Relaxed structures from a DFT study of Co on Al's site in YAl3N4 (Cm)

They can include metastable forms and reference structures, such as a clean host or a free molecule. Learned potentials proposed many of the starting structures, and made any amorphous part.

A periodic cell (Al26CoN36Y9, atomic moments summing to 3.6 μB), relaxed in r2SCAN:
72
Lattice="0 -9.8123 0 9.1326 0 5.0285 -8.6343 -4.9061 5.0669" pbc="T T T"
Y -0.002 -0.001 0.002
N 0.169 -8.159 1.324
N 0.149 -4.908 1.339
N 0.168 -1.655 1.324
Al 1.876 -8.168 2.05
Al 1.856 -4.906 2.077
Al 1.874 -1.645 2.05
Al -1.321 -8.154 2.426
Al -1.341 -4.906 2.442
Al -1.322 -1.658 2.426
N -1.227 -9.812 3.342
N 4.693 -8.174 3.435
N -1.219 -6.535 3.439
N 4.717 -4.907 3.427
N -1.219 -3.278 3.438
N 4.693 -1.64 3.435
N 1.269 -8.129 3.912
N 1.267 -1.679 3.913
N -4.587 -9.812 3.975
N -4.629 -6.537 3.96
N 1.294 -4.905 3.952
N -4.629 -3.275 3.961
Co 0.43 -9.81 4.441
Al -5.492 -11.441 4.484
Al -5.493 -8.184 4.484
Al 6.309 -8.177 4.467
Al 0.384 -6.515 4.472
Al -5.516 -4.907 4.473
Al 6.322 -4.907 4.461
Al 0.384 -3.296 4.471
Al 6.309 -1.636 4.467
Y 3.179 -11.441 5.039
Y -2.633 -9.814 5.039
Y 3.18 -8.186 5.039
Y 3.223 -4.907 5.037
Y -2.709 -6.545 5.056
Y -2.71 -3.27 5.056
N -2.553 -11.447 6.398
N 3.368 -9.814 6.391
N -2.554 -8.181 6.399
N 3.361 -6.55 6.375
N -2.563 -4.908 6.405
N 3.36 -3.264 6.375
N -5.8 -11.442 6.518
N -5.801 -8.183 6.518
N 6.037 -8.173 6.496
N 0.112 -6.541 6.516
N -5.807 -4.907 6.518
N 6.022 -4.905 6.495
N 0.111 -3.273 6.516
N 6.037 -1.64 6.495
N 0.115 -9.813 6.626
Al 5.078 -9.812 7.121
Al 5.067 -6.547 7.119
Al -0.859 -4.907 7.149
Al 5.066 -3.264 7.12
Al -0.855 -11.449 7.158
Al -0.855 -8.176 7.158
Al -4.037 -11.44 7.505
Al 1.886 -9.813 7.515
Al -4.038 -8.186 7.505
Al 1.891 -6.544 7.501
Al -4.043 -4.907 7.516
Al 1.891 -3.27 7.502
N 2.032 -11.451 8.491
N 2.032 -8.175 8.49
N 1.999 -4.907 8.484
N -1.437 -11.456 9.021
N -1.435 -8.168 9.022
N -1.436 -4.906 9.015
Y 0.51 -11.44 10.072
Y 0.511 -8.186 10.072

A periodic cell (Al26CoN36Y9, charge -2, atomic moments summing to 2 μB), relaxed in r2SCAN:
72
Lattice="0 -9.8123 0 9.1326 0 5.0285 -8.6343 -4.9061 5.0669" pbc="T T T"
Y 0.004 -9.81 0.033
N 0.165 -8.104 1.286
N 0.132 -4.907 1.331
N 0.16 -1.706 1.281
Al 1.878 -8.107 2.039
Al 1.843 -4.904 2.073
Al 1.861 -1.686 2.056
Al -1.345 -8.149 2.386
Al -1.36 -4.907 2.441
Al -1.342 -1.66 2.387
N -1.31 -9.808 3.183
N 4.667 -8.186 3.431
N -1.246 -6.535 3.431
N 4.691 -4.908 3.448
N -1.254 -3.278 3.431
N 4.67 -1.633 3.438
N 1.355 -7.959 3.845
N 1.234 -4.906 3.941
N 1.347 -1.876 3.856
N -4.501 -9.808 4.046
Co 0.773 -9.811 4.039
N 7.184 -9.814 3.988
N 7.117 -6.577 4.014
N -4.605 -6.53 3.971
N -4.607 -3.28 3.972
N 7.121 -3.238 4.013
Al 0.38 -6.522 4.444
Al 0.371 -3.297 4.449
Al -5.445 -11.428 4.518
Al -5.448 -8.19 4.524
Al 6.262 -8.188 4.498
Al -5.507 -4.907 4.483
Al 6.279 -4.906 4.497
Al 6.265 -1.628 4.503
Y -2.461 -9.814 5.019
Y 3.158 -4.911 5.024
Y -2.699 -13.09 5.079
Y 3.148 -11.383 5.056
Y 3.153 -8.221 5.061
Y -2.696 -6.552 5.074
N -2.555 -11.443 6.416
N -2.557 -8.195 6.417
N 3.342 -6.533 6.381
N -2.572 -4.914 6.43
N 3.333 -3.273 6.376
N -5.776 -11.418 6.505
N 3.402 -9.803 6.497
N -5.784 -8.199 6.513
N 5.997 -8.148 6.482
N -5.817 -4.901 6.478
N 6.002 -4.903 6.506
N 5.994 -1.662 6.487
N 0.094 -6.55 6.567
N 0.093 -3.272 6.571
N 0.073 -9.821 7.082
Al 5.046 -6.541 7.121
Al 5.037 -3.268 7.117
Al -0.889 -11.434 7.243
Al 5.124 -9.81 7.184
Al -0.888 -8.201 7.241
Al -0.871 -4.91 7.189
Al -4.046 -11.435 7.516
Al -4.05 -8.19 7.519
Al 1.898 -6.547 7.528
Al -4.084 -4.914 7.518
Al 1.896 -3.269 7.529
Al 1.899 -9.812 7.586
N 2.101 -11.475 8.539
N 2.099 -8.15 8.541
N 2.001 -4.909 8.507
Y 0.487 -11.408 10.013
Y 0.488 -8.214 10.015

A periodic cell (Al26CoN36Y9, charge -4), relaxed in r2SCAN:
72
Lattice="0 -9.8123 0 9.1326 0 5.0285 -8.6343 -4.9061 5.0669" pbc="T T T"
Y -0.042 -9.792 0.07
N 0.152 -8.088 1.327
N 0.105 -4.895 1.284
N 0.147 -1.688 1.299
Al 1.867 -8.055 2.09
Al 1.798 -4.866 2.062
Al 1.859 -1.631 2.077
Al -3.766 -9.812 2.237
Al -1.427 -8.095 2.309
Al -1.437 -1.697 2.29
Al -1.348 -4.887 2.438
N -1.812 -9.805 2.838
N 4.662 -8.183 3.408
N -1.259 -6.53 3.426
N 4.677 -4.904 3.443
N -1.273 -3.233 3.402
N 4.67 -1.649 3.384
N 1.553 -7.687 3.844
N 1.136 -4.769 3.924
N 1.445 -1.727 3.862
N 7.149 -9.834 3.997
N 7.156 -6.568 3.97
N -4.634 -6.533 3.952
N -4.613 -3.302 3.959
N 7.155 -3.262 3.991
N -4.414 -9.818 4.116
Al 0.384 -6.464 4.428
Al -5.414 -11.396 4.492
Al -5.427 -8.25 4.476
Al 6.251 -8.159 4.458
Al -5.532 -4.91 4.497
Al 6.285 -4.92 4.473
Al 0.363 -3.101 4.48
Al 6.25 -1.669 4.46
Y 3.062 -4.985 4.947
Y -2.133 -9.859 5.024
Y -2.703 -13.076 5.065
Y 3.176 -8.296 5.101
Y -2.733 -6.58 5.054
Y 3.261 -11.448 5.165
Co 0.701 -10.416 5.226
N -2.601 -11.455 6.407
N -2.574 -8.215 6.383
N 5.971 -8.022 6.378
N 3.314 -6.549 6.369
N -2.59 -4.933 6.401
N 3.305 -3.419 6.378
N 5.943 -1.812 6.374
N -5.807 -11.379 6.466
N -5.818 -8.178 6.488
N -5.833 -4.872 6.495
N 6.015 -4.924 6.502
N 3.599 -9.854 6.561
N 0.074 -6.547 6.575
N 0.056 -3.361 6.675
N -0.023 -9.793 6.982
Al 5.014 -6.52 7.082
Al 5.014 -3.345 7.095
Al -0.878 -11.487 7.169
Al -0.909 -8.167 7.222
Al -0.905 -4.945 7.202
Al 1.912 -9.905 7.417
Al -4.091 -11.428 7.484
Al -4.074 -8.204 7.471
Al 1.888 -6.574 7.522
Al -4.093 -4.912 7.503
Al 1.858 -3.308 7.513
N 2.108 -11.502 8.51
N 2.102 -8.226 8.473
N 1.972 -4.95 8.548
Y 0.517 -11.42 9.994
Y 0.534 -8.186 9.992

A periodic cell (Al26CoN36Y9, charge -4, atomic moments summing to 1.6 μB), relaxed in r2SCAN:
72
Lattice="0 -9.8123 0 9.1326 0 5.0285 -8.6343 -4.9061 5.0669" pbc="T T T"
Y -0.04 -9.807 0.067
N 0.143 -8.098 1.309
N 0.107 -4.932 1.263
N 0.165 -1.686 1.33
Al 1.852 -8.057 2.08
Al 1.794 -4.884 2.053
Al 1.875 -1.644 2.104
Al -3.745 -9.802 2.23
Al -1.434 -8.098 2.296
Al -1.436 -1.707 2.298
Al -1.375 -4.928 2.391
N -1.829 -9.806 2.825
N -1.288 -3.3 3.314
N 4.639 -8.189 3.433
N -1.274 -6.544 3.414
N 4.686 -1.642 3.373
N 4.654 -4.891 3.454
N 1.506 -7.706 3.826
N 1.13 -4.781 3.909
N 1.486 -1.776 3.899
N 7.152 -9.831 3.998
N 7.14 -6.562 3.964
N -4.629 -6.535 3.954
N -4.581 -3.299 3.977
N 7.171 -3.278 3.979
N -4.422 -9.815 4.131
Al 0.371 -6.457 4.395
Al 0.32 -3.114 4.408
Al 6.264 -1.676 4.45
Al -5.402 -11.403 4.504
Al -5.427 -8.241 4.486
Al 6.237 -8.156 4.464
Al -5.512 -4.905 4.509
Al 6.269 -4.923 4.471
Y -2.222 -9.849 5.011
Y 3.052 -4.955 4.962
Y -2.637 -13.036 5.058
Y 3.132 -8.291 5.103
Y -2.725 -6.549 5.058
Y 3.316 -11.434 5.176
Co 0.719 -10.436 5.259
N -2.66 -11.423 6.445
N -2.56 -8.197 6.387
N 5.978 -8.011 6.376
N 3.295 -6.543 6.368
N -2.579 -4.895 6.399
N 3.315 -3.395 6.397
N 5.957 -1.818 6.356
N -5.817 -11.389 6.469
N -5.821 -8.183 6.491
N -5.833 -4.877 6.508
N 5.993 -4.939 6.479
N 3.647 -9.826 6.581
N 0.077 -6.544 6.586
N 0.066 -3.343 6.702
N 0.015 -9.816 6.952
Al 5.002 -6.527 7.073
Al 5.035 -3.344 7.104
Al -0.927 -11.488 7.159
Al -0.896 -8.178 7.218
Al -0.898 -4.93 7.211
Al -4.128 -11.432 7.51
Al 1.978 -9.877 7.45
Al -4.071 -8.202 7.473
Al 1.884 -6.563 7.534
Al -4.085 -4.896 7.501
Al 1.868 -3.307 7.53
N 2.13 -11.489 8.505
N 2.095 -8.212 8.489
N 1.989 -4.941 8.56
Y 0.51 -11.441 9.96
Y 0.532 -8.187 10.019

A periodic cell (Al26CoN36Y9, charge -3, atomic moments summing to 1.1 μB), relaxed in r2SCAN:
72
Lattice="0 -9.8123 0 9.1326 0 5.0285 -8.6343 -4.9061 5.0669" pbc="T T T"
Y -0.041 -9.801 0.087
N 0.148 -8.099 1.335
N 0.104 -4.9 1.291
N 0.148 -1.688 1.335
Al 1.86 -8.077 2.101
Al 1.804 -4.88 2.055
Al 1.856 -1.643 2.106
Al -3.777 -9.81 2.216
Al -1.434 -8.098 2.309
Al -1.441 -1.699 2.309
Al -1.353 -4.897 2.439
N -1.826 -9.805 2.845
N 4.673 -8.177 3.4
N -1.261 -6.541 3.428
N 4.684 -4.907 3.441
N -1.271 -3.246 3.413
N 4.682 -1.648 3.376
N 1.519 -7.773 3.869
N 1.16 -4.814 3.912
N 1.436 -1.769 3.91
N 7.171 -9.827 3.981
N 7.17 -6.559 3.958
N -4.634 -6.527 3.96
N -4.628 -3.3 3.959
N 7.174 -3.269 3.972
N -4.456 -9.813 4.11
Al 6.263 -8.159 4.445
Al 0.39 -6.49 4.419
Al 6.266 -1.666 4.442
Al -5.432 -11.409 4.498
Al -5.438 -8.225 4.496
Al -5.543 -4.911 4.501
Al 6.29 -4.916 4.473
Al 0.366 -3.178 4.46
Y -2.281 -9.853 4.993
Y 3.082 -4.969 4.957
Y -2.719 -13.08 5.06
Y 3.296 -11.437 5.143
Y 3.208 -8.274 5.098
Y -2.728 -6.567 5.059
Co 0.7 -10.357 5.2
N -2.594 -11.45 6.399
N -2.56 -8.217 6.382
N 5.963 -8.025 6.368
N 3.311 -6.535 6.376
N -2.583 -4.923 6.403
N 3.302 -3.392 6.376
N 5.946 -1.807 6.363
N -5.81 -11.395 6.474
N -5.816 -8.18 6.504
N -5.839 -4.885 6.509
N 6.014 -4.92 6.5
N 3.576 -9.843 6.554
N 0.076 -6.547 6.566
N 0.068 -3.324 6.61
N 0.043 -9.803 6.914
Al 5.014 -6.517 7.087
Al 5.014 -3.34 7.095
Al -0.89 -11.477 7.172
Al -0.888 -8.173 7.207
Al -0.889 -4.929 7.184
Al -4.087 -11.43 7.483
Al 1.961 -9.857 7.49
Al -4.065 -8.206 7.476
Al 1.878 -6.559 7.518
Al -4.088 -4.908 7.501
Al 1.862 -3.306 7.516
N 2.095 -11.488 8.504
N 2.091 -8.199 8.497
N 1.957 -4.937 8.546
Y 0.517 -11.43 10.014
Y 0.528 -8.178 10.026

A periodic cell (Al26CoN36Y9, charge -3, atomic moments summing to 2.5 μB), relaxed in r2SCAN:
72
Lattice="0 -9.8123 0 9.1326 0 5.0285 -8.6343 -4.9061 5.0669" pbc="T T T"
N 0.164 -8.121 1.247
N 0.157 -1.693 1.237
N 0.158 -4.908 1.295
Al 1.854 -8.11 2.039
Al 1.872 -4.904 2.043
Al 1.836 -1.688 2.048
Al -1.359 -8.164 2.337
Al -1.353 -1.647 2.34
Al -1.359 -4.906 2.394
Al 4.482 -9.817 2.492
N -1.331 -9.81 3.154
N -1.267 -6.561 3.319
N -1.27 -3.253 3.324
N 4.696 -4.908 3.429
N 4.617 -8.17 3.47
N 4.624 -1.648 3.469
N 1.304 -7.937 3.846
N 1.296 -4.902 3.889
N 1.292 -1.878 3.854
N -4.485 -9.811 4.046
Co 0.759 -9.799 4.017
N 7.157 -9.814 3.992
N 7.092 -6.582 4.032
N -4.544 -6.521 3.994
N -4.547 -3.289 3.993
N 7.095 -3.233 4.031
Al 0.328 -6.443 4.409
Al 0.326 -3.364 4.411
Al -5.401 -11.446 4.537
Al -5.401 -8.175 4.541
Al 6.233 -8.197 4.502
Al -5.463 -4.906 4.511
Al 6.269 -4.906 4.499
Al 6.234 -1.62 4.507
Y -2.454 -9.818 5.009
Y 3.184 -4.905 5.025
Y 3.091 -11.398 5.066
Y 3.097 -8.217 5.084
Y -2.6 -6.504 5.09
Y -2.604 -3.323 5.091
N -2.541 -11.454 6.411
N -2.542 -8.185 6.409
N 3.348 -6.527 6.398
N 3.344 -3.277 6.39
N -5.764 -11.43 6.503
N 3.387 -9.811 6.49
N -5.771 -8.188 6.509
N 5.977 -8.161 6.472
N -5.843 -4.903 6.501
N -2.665 -4.912 6.522
N 5.989 -4.904 6.486
N 5.978 -1.651 6.476
N 0.107 -13.055 6.649
N 0.107 -6.578 6.652
Al 5.061 -6.543 7.133
Al -0.895 -4.909 7.141
Al 5.056 -3.266 7.129
N 0.086 -9.819 7.18
Al 5.114 -9.813 7.173
Al -0.889 -11.438 7.275
Al -0.89 -8.198 7.274
Al -4.04 -11.448 7.513
Al -4.043 -8.178 7.513
Al 1.928 -9.815 7.629
Al 1.914 -6.546 7.555
Al 1.913 -3.268 7.551
N 2.06 -4.907 8.521
N 2.149 -11.48 8.564
N 2.15 -8.149 8.564
Y 0.49 -11.415 9.985
Y 0.49 -8.213 9.985
Y 0.499 -4.902 10.067

A periodic cell (Al26CoN36Y9, charge -1, atomic moments summing to 2.8 μB), relaxed in r2SCAN:
72
Lattice="0 -9.8123 0 9.1326 0 5.0285 -8.6343 -4.9061 5.0669" pbc="T T T"
Y 0.003 -9.813 0.009
N 0.159 -8.147 1.313
N 0.149 -4.907 1.334
N 0.158 -1.665 1.313
Al 1.862 -8.146 2.069
Al 1.856 -4.906 2.075
Al 1.862 -1.664 2.067
Al -1.332 -8.163 2.419
Al -1.335 -4.906 2.445
Al -1.333 -1.647 2.419
N -1.282 -9.811 3.307
N 4.7 -8.177 3.426
N -1.22 -6.538 3.431
N 4.711 -4.906 3.43
N -1.22 -3.273 3.429
N 4.7 -1.636 3.425
N 1.341 -8.062 3.898
N 1.279 -4.905 3.942
N 1.34 -1.747 3.898
N -4.575 -9.812 3.986
N 7.183 -6.555 3.97
N -4.62 -6.535 3.966
N -4.62 -3.277 3.966
N 7.183 -3.257 3.971
Co 0.412 -9.812 4.395
Al 0.407 -6.534 4.448
Al 0.406 -3.277 4.447
Al -5.486 -11.44 4.49
Al -5.486 -8.185 4.49
Al 6.305 -8.181 4.47
Al -5.514 -4.907 4.484
Al 6.315 -4.907 4.468
Al 6.305 -1.631 4.468
Y 3.193 -11.434 5.039
Y -2.605 -9.813 5.034
Y 3.192 -8.195 5.04
Y 3.197 -4.91 5.025
Y -2.697 -6.547 5.054
Y -2.698 -3.268 5.053
N -2.555 -11.449 6.399
N 3.361 -9.815 6.414
N -2.554 -8.178 6.4
N 3.359 -6.541 6.376
N -2.566 -4.907 6.402
N 3.358 -3.278 6.375
N -5.793 -11.433 6.506
N -5.794 -8.192 6.507
N 6.018 -8.164 6.485
N 0.109 -6.542 6.525
N -5.818 -4.906 6.515
N 6.026 -4.906 6.498
N 0.108 -3.271 6.524
N 6.016 -1.649 6.483
N 0.088 -9.812 6.735
Al 5.081 -9.812 7.132
Al 5.062 -6.541 7.119
Al -0.86 -4.907 7.147
Al 5.061 -3.272 7.119
Al -0.86 -11.439 7.174
Al -0.86 -8.186 7.175
Al -4.04 -11.442 7.502
Al 1.871 -9.814 7.519
Al -4.041 -8.183 7.501
Al 1.892 -6.543 7.502
Al -4.055 -4.906 7.509
Al 1.891 -3.272 7.501
N 2.044 -11.46 8.496
N 2.044 -8.168 8.496
N 2.004 -4.907 8.488
N -1.43 -4.905 9.017
Y 0.506 -11.434 10.061
Y 0.507 -8.191 10.061

A periodic cell (Al26CoN36Y9, charge +1, atomic moments summing to 4.5 μB), relaxed in r2SCAN:
72
Lattice="0 -9.8123 0 9.1326 0 5.0285 -8.6343 -4.9061 5.0669" pbc="T T T"
Y -0.005 -9.813 0.002
N 0.167 -8.17 1.349
N 0.145 -4.909 1.342
N 0.165 -1.645 1.347
Al 1.892 -8.175 2.031
Al 1.89 -1.638 2.03
Al 1.854 -4.907 2.08
Al -1.334 -8.133 2.424
Al -1.343 -4.907 2.443
Al -1.335 -1.68 2.424
N -1.163 -9.813 3.358
N 4.695 -8.171 3.438
N -1.213 -6.537 3.449
N 4.721 -4.907 3.425
N -1.213 -3.277 3.448
N 4.693 -1.642 3.437
N 1.253 -8.171 3.913
N 1.253 -1.639 3.912
N -4.574 -9.811 3.98
N -4.637 -6.538 3.959
N 1.297 -4.906 3.959
N -4.638 -3.274 3.959
Al -5.493 -11.437 4.478
Co 0.442 -9.811 4.451
Al -5.495 -8.187 4.477
Al 6.316 -8.176 4.463
Al 0.377 -6.505 4.492
Al -5.521 -4.906 4.465
Al 6.329 -4.907 4.457
Al 0.377 -3.307 4.491
Al 6.315 -1.637 4.462
Y 3.186 -11.442 5.038
Y -2.614 -9.815 5.046
Y 3.187 -8.182 5.039
Y 3.236 -4.907 5.04
Y -2.723 -13.081 5.057
Y -2.723 -6.544 5.058
N -2.564 -11.441 6.396
N 3.372 -9.812 6.384
N -2.565 -8.186 6.397
N 3.36 -6.553 6.374
N -2.562 -4.907 6.403
N 3.359 -3.26 6.375
N -5.808 -11.444 6.52
N -5.809 -8.181 6.52
N 6.04 -8.174 6.504
N 0.109 -6.544 6.51
N -5.802 -4.906 6.516
N 6.025 -4.905 6.497
N 0.11 -3.27 6.511
N 6.04 -1.638 6.503
N 0.092 -9.814 6.554
Al 5.077 -9.812 7.125
Al 5.063 -6.543 7.122
Al -0.86 -4.907 7.147
Al 5.062 -3.267 7.122
Al -0.863 -11.464 7.155
Al -0.865 -8.162 7.155
Al -4.045 -11.439 7.508
Al 1.894 -9.812 7.507
Al -4.046 -8.187 7.508
Al 1.889 -6.543 7.5
Al -4.035 -4.906 7.521
Al 1.889 -3.269 7.5
N 2.021 -11.442 8.481
N 2.021 -8.182 8.48
N 1.99 -4.906 8.482
N -1.422 -11.454 9.017
N -1.423 -8.17 9.018
N -1.434 -4.906 9.013
Y 0.517 -11.448 10.082
Y 0.517 -8.184 10.082

A periodic cell (Al26CoN36Y9, atomic moments summing to 3.6 μB), relaxed in r2SCAN:
72
Lattice="0 -9.8123 0 9.1326 0 5.0285 -8.6343 -4.9061 5.0669" pbc="T T T"
Y 0.065 -0.003 0.039
N 0.132 -8.147 1.35
N 0.129 -1.673 1.35
N 0.138 -4.91 1.355
Al 1.838 -8.167 2.082
Al 1.845 -4.908 2.091
Al 1.836 -1.649 2.08
Al -1.344 -8.171 2.454
Al -1.341 -4.909 2.467
Al -1.346 -1.646 2.456
N -1.195 -9.815 3.423
N 4.747 -8.132 3.418
N 4.71 -4.908 3.432
N 4.746 -1.685 3.418
N -1.232 -6.546 3.464
N -1.232 -3.273 3.463
N -4.632 -9.813 3.96
N 1.297 -8.174 3.955
N -4.635 -6.541 3.966
N 1.279 -4.908 3.96
N -4.638 -3.274 3.967
N 1.296 -1.641 3.953
Al -5.52 -11.447 4.475
Al 0.412 -9.814 4.462
Al -5.519 -8.18 4.475
Al 6.362 -8.18 4.463
Al 0.397 -6.547 4.476
Al -5.536 -4.909 4.466
Al 6.325 -4.909 4.457
Al 0.396 -3.27 4.476
Al 6.36 -1.635 4.463
Y -2.694 -9.814 5.027
Y 3.24 -8.179 5.018
Y 3.209 -4.91 5.04
Y 3.236 -1.639 5.017
Y -2.724 -6.523 5.088
Y -2.724 -3.291 5.086
N -2.559 -11.438 6.384
N 3.357 -9.815 6.366
N -2.559 -8.191 6.383
N 3.364 -6.554 6.375
N 3.363 -3.264 6.374
N -5.815 -11.444 6.522
N 0.109 -9.813 6.505
N -5.816 -8.184 6.522
N 6.022 -8.179 6.497
N 0.117 -6.553 6.514
N -5.925 -4.908 6.466
N -2.494 -4.906 6.454
N 6.025 -4.907 6.499
N 0.118 -3.263 6.513
N 6.021 -1.638 6.498
Al -0.855 -11.445 7.13
Al 5.057 -9.814 7.12
Al -0.856 -8.183 7.131
Al 5.064 -6.544 7.127
Al 5.062 -3.272 7.128
Al -0.789 -4.907 7.182
Al -4.042 -11.423 7.49
Al 1.88 -9.815 7.479
Al -4.043 -8.207 7.489
Al 1.882 -6.554 7.483
Co -4.051 -4.908 7.523
Al 1.883 -3.263 7.485
N 1.993 -4.909 8.45
N 2.007 -11.445 8.474
N 2.008 -8.184 8.473
N -1.415 -11.442 9.002
N -1.417 -8.186 9.002
N -1.373 -4.908 9.049
Y 0.51 -11.438 10.085
Y 0.509 -8.194 10.084

A periodic cell (Al26CoN36Y9, charge +2), relaxed in r2SCAN:
72
Lattice="0 -9.8123 0 9.1326 0 5.0285 -8.6343 -4.9061 5.0669" pbc="T T T"
Y 0.008 -9.815 0.082
N 0.135 -8.143 1.369
N 0.139 -4.908 1.421
N 0.135 -1.673 1.372
Al 1.809 -8.077 2.123
Al 1.856 -4.907 2.131
Al 1.809 -1.734 2.123
Al -1.341 -8.15 2.508
Al -1.362 -4.907 2.513
Al -1.341 -1.663 2.508
N -1.163 -9.813 3.427
N 4.895 -8.114 3.431
N 4.757 -4.907 3.43
N 4.902 -1.7 3.425
N -1.298 -6.534 3.564
N -1.299 -3.28 3.563
N -4.602 -9.81 3.944
N 1.316 -8.156 3.972
N -4.602 -6.538 3.957
N 1.285 -4.906 3.996
N -4.604 -3.27 3.955
N 1.318 -1.655 3.972
Al -5.542 -4.906 4.3
Al -5.481 -11.44 4.453
Al 0.435 -9.813 4.47
Al -5.481 -8.182 4.454
Al 6.426 -8.102 4.517
Al 0.385 -6.538 4.49
Al 6.375 -4.905 4.474
Al 0.386 -3.274 4.49
Al 6.43 -1.709 4.514
Y -2.664 -9.815 5
Y 3.307 -8.178 4.974
Y 3.31 -1.635 4.97
Y -8.566 -11.409 5.078
Y -8.563 -8.217 5.079
Y 3.239 -4.909 5.052
Y -2.773 -6.399 5.256
Y -2.775 -3.421 5.252
N -2.552 -11.483 6.348
N 3.388 -9.815 6.327
N -2.552 -8.151 6.347
N 3.398 -6.571 6.372
N -5.946 -4.907 6.368
N -4.544 -4.908 6.427
N 3.397 -3.244 6.367
N -5.798 -11.445 6.541
N 0.119 -9.813 6.49
N -5.798 -8.179 6.541
N 6.072 -8.175 6.493
N 0.103 -6.558 6.508
N 6.048 -4.905 6.497
N 0.104 -3.256 6.508
N 6.072 -1.638 6.493
Al -0.84 -11.422 7.132
Al 5.087 -9.812 7.104
Al -0.839 -8.205 7.133
Al 5.112 -6.55 7.127
Al 5.11 -3.26 7.126
Al -0.431 -4.907 7.3
Al -4.016 -11.415 7.488
Al 1.915 -9.813 7.457
Al -4.016 -8.212 7.486
Al 1.919 -6.605 7.462
Al 1.918 -3.207 7.46
Co -3.469 -4.904 7.732
N 1.876 -4.906 8.386
N 2.036 -11.431 8.467
N 2.038 -8.194 8.466
N -1.435 -4.904 8.939
N -1.342 -11.415 9.003
N -1.339 -8.209 9.004

A periodic cell (Al26CoN36Y9, charge +2, atomic moments summing to 1.9 μB), relaxed in r2SCAN:
72
Lattice="0 -9.8123 0 9.1326 0 5.0285 -8.6343 -4.9061 5.0669" pbc="T T T"
Y 0.08 -0.023 0.047
N 0.127 -4.931 1.342
N 0.17 -8.171 1.365
N 0.154 -1.689 1.357
Al 1.849 -8.135 2.13
Al 1.825 -4.92 2.092
Al 1.836 -1.704 2.121
Al -1.332 -8.186 2.458
Al -1.347 -4.922 2.46
Al -1.335 -1.655 2.455
N 4.775 -8.213 3.337
N 4.734 -1.586 3.312
N -1.171 -9.828 3.411
N 4.695 -4.904 3.43
N -1.242 -6.564 3.469
N -1.239 -3.283 3.466
N -4.624 -9.816 3.954
N 1.317 -8.169 3.988
N -4.619 -6.557 3.963
N 1.263 -4.913 3.956
N -4.621 -3.28 3.968
N 1.312 -1.659 3.984
Al -5.509 -4.92 4.401
Al -5.517 -11.445 4.465
Al 0.428 -9.82 4.477
Al -5.527 -8.192 4.469
Al 6.397 -8.181 4.487
Al 0.394 -6.547 4.482
Al 6.307 -4.903 4.468
Al 0.395 -3.277 4.482
Al 6.395 -1.604 4.489
Y -2.676 -9.783 5
Y 3.275 -8.188 5.02
Y 3.264 -1.64 5.023
Y -2.714 -13.082 5.082
Y -2.724 -6.481 5.089
Y 3.18 -4.914 5.051
N -2.566 -11.415 6.362
N 3.342 -9.817 6.358
N -2.582 -8.147 6.369
N 3.361 -6.57 6.373
N 3.361 -3.257 6.375
N -5.81 -11.453 6.528
N 0.089 -9.798 6.511
N -5.825 -8.205 6.523
N 6.019 -8.185 6.473
N 0.082 -6.525 6.518
N 6.022 -4.911 6.494
N 0.09 -3.263 6.519
N 6.013 -1.635 6.475
N -5.836 -4.956 6.559
N -2.562 -4.867 6.589
Al -0.865 -11.424 7.13
Al 5.053 -9.817 7.119
Al -0.875 -8.167 7.129
Al 5.072 -6.547 7.117
Al 5.071 -3.278 7.119
Al -0.752 -4.884 7.224
Al -4.051 -11.397 7.447
Al -4.079 -8.228 7.436
Al 1.862 -9.807 7.477
Al 1.879 -6.565 7.483
Co -4.075 -4.898 7.492
Al 1.88 -3.248 7.483
N 2.005 -11.44 8.472
N 1.993 -8.183 8.479
N 1.994 -4.906 8.45
N -1.438 -11.442 9
N -1.463 -8.159 8.997
N -1.349 -14.709 9.064
Y 0.509 -11.461 10.08
Y 0.486 -8.21 10.079

A periodic cell (Al26CoN36Y9, charge +2, atomic moments summing to 3.6 μB), relaxed in r2SCAN:
72
Lattice="0 -9.8123 0 9.1326 0 5.0285 -8.6343 -4.9061 5.0669" pbc="T T T"
Y 0.061 -9.817 0.047
N 0.152 -8.151 1.355
N 0.122 -4.908 1.354
N 0.15 -1.667 1.355
Al 1.84 -8.135 2.11
Al 1.821 -4.908 2.095
Al 1.837 -1.678 2.108
Al -1.336 -8.17 2.455
Al -1.355 -4.91 2.463
Al -1.338 -1.646 2.455
N 4.751 -8.184 3.328
N 4.752 -1.628 3.325
N -1.187 -9.815 3.412
N 4.698 -4.906 3.434
N -1.251 -6.55 3.477
N -1.252 -3.269 3.476
N -4.613 -9.816 3.952
N 1.314 -8.167 3.976
N -4.617 -6.545 3.969
N 1.263 -4.907 3.959
N -4.616 -3.273 3.97
N 1.312 -1.648 3.974
Al -5.516 -4.908 4.411
Al -5.517 -11.441 4.466
Al 0.423 -9.814 4.465
Al -5.515 -8.189 4.465
Al 6.391 -8.178 4.476
Al 0.396 -6.548 4.474
Al 6.317 -4.909 4.467
Al 0.394 -3.269 4.473
Al 6.389 -1.638 4.475
Y -2.673 -9.811 5.009
Y 3.264 -8.175 5.022
Y 3.26 -1.64 5.019
Y -2.723 -6.509 5.103
Y 3.183 -4.914 5.055
Y -2.72 -3.305 5.102
N -2.577 -11.453 6.381
N 3.346 -9.817 6.352
N -2.576 -8.174 6.38
N 3.365 -6.565 6.38
N 3.364 -3.255 6.374
N -5.822 -11.436 6.522
N 0.091 -9.814 6.501
N -5.825 -8.191 6.522
N 6.018 -8.183 6.465
N 0.093 -6.544 6.513
N -5.85 -4.906 6.538
N 6.022 -4.908 6.493
N 0.095 -3.271 6.511
N 6.018 -1.636 6.466
N -2.549 -4.907 6.624
Al -0.857 -11.44 7.133
Al 5.058 -9.815 7.112
Al -0.857 -8.188 7.134
Al 5.076 -6.543 7.12
Al 5.073 -3.276 7.119
Al -0.721 -4.907 7.21
Al -4.08 -8.239 7.45
Al -4.08 -11.386 7.451
Al 1.869 -9.816 7.476
Al 1.883 -6.571 7.485
Co -4.068 -4.905 7.529
Al 1.886 -3.25 7.486
N 2.006 -11.443 8.473
N 2.006 -8.191 8.473
N 1.987 -4.911 8.452
N -1.433 -11.45 8.995
N -1.434 -8.179 8.996
N -1.374 -4.908 9.034
Y 0.507 -11.433 10.084
Y 0.507 -8.193 10.085
